Relaxed crystal structures

Y2PtSn (Amm2), no spin, relaxed in r2SCAN:
{"group": "Amm2", "cell": {"a": 4.374, "b": 4.042, "c": 11.243}, "sites": [["Y", "2a", 0, 0, 0.14], ["Pt", "2a", 0, 0, 0.4009], ["Y", "2b", 0.5, 0, 0.8526], ["Sn", "2b", 0.5, 0, 0.5698]]}

Y2PtSn (Pmn21), relaxed in r2SCAN:
{"group": "Pmn2_1", "cell": {"a": 4.352, "b": 7.673, "c": 5.998}, "sites": [["Y", "2a", 0, 0.9464, 0.135], ["Y", "2a", 0, 0.4008, 0.3562], ["Pt", "2a", 0, 0.797, 0.6523], ["Sn", "2a", 0, 0.303, 0.8544]]}

Y2PtSn (I41md), no spin, relaxed in r2SCAN:
{"group": "I4_1md", "cell": {"a": 4.199, "c": 22.677}, "sites": [["Pt", "4a", 0, 0, 0.171], ["Y", "4a", 0, 0, 0.2992], ["Sn", "4a", 0, 0, 0.8359], ["Y", "4a", 0, 0, 0.6933]]}

ScPd2Sn (P63/mmc), no spin, relaxed in r2SCAN:
{"group": "P6_3/mmc", "cell": {"a": 4.474, "c": 8.551}, "sites": [["Sn", "2a", 0, 0, 0], ["Sc", "2c", "1/3", "2/3", 0.25], ["Pd", "4f", "1/3", "2/3", 0.5871]]}

Sc2PtSn (Pnma), relaxed in r2SCAN:
{"group": "Pnma", "cell": {"a": 10.617, "b": 4.314, "c": 7.351}, "sites": [["Sc", "4c", 0.9047, 0.25, 0.1082], ["Sc", "4c", 0.8814, 0.25, 0.6592], ["Pt", "4c", 0.1696, 0.25, 0.1129], ["Sn", "4c", 0.155, 0.25, 0.6119]]}

Sc2PtSn (Pmn21), relaxed in r2SCAN:
{"group": "Pmn2_1", "cell": {"a": 4.287, "b": 6.933, "c": 5.669}, "sites": [["Sc", "2a", 0, 0.9415, 0.135], ["Sc", "2a", 0, 0.3955, 0.3557], ["Pt", "2a", 0, 0.7907, 0.6545], ["Sn", "2a", 0, 0.3105, 0.8483]]}
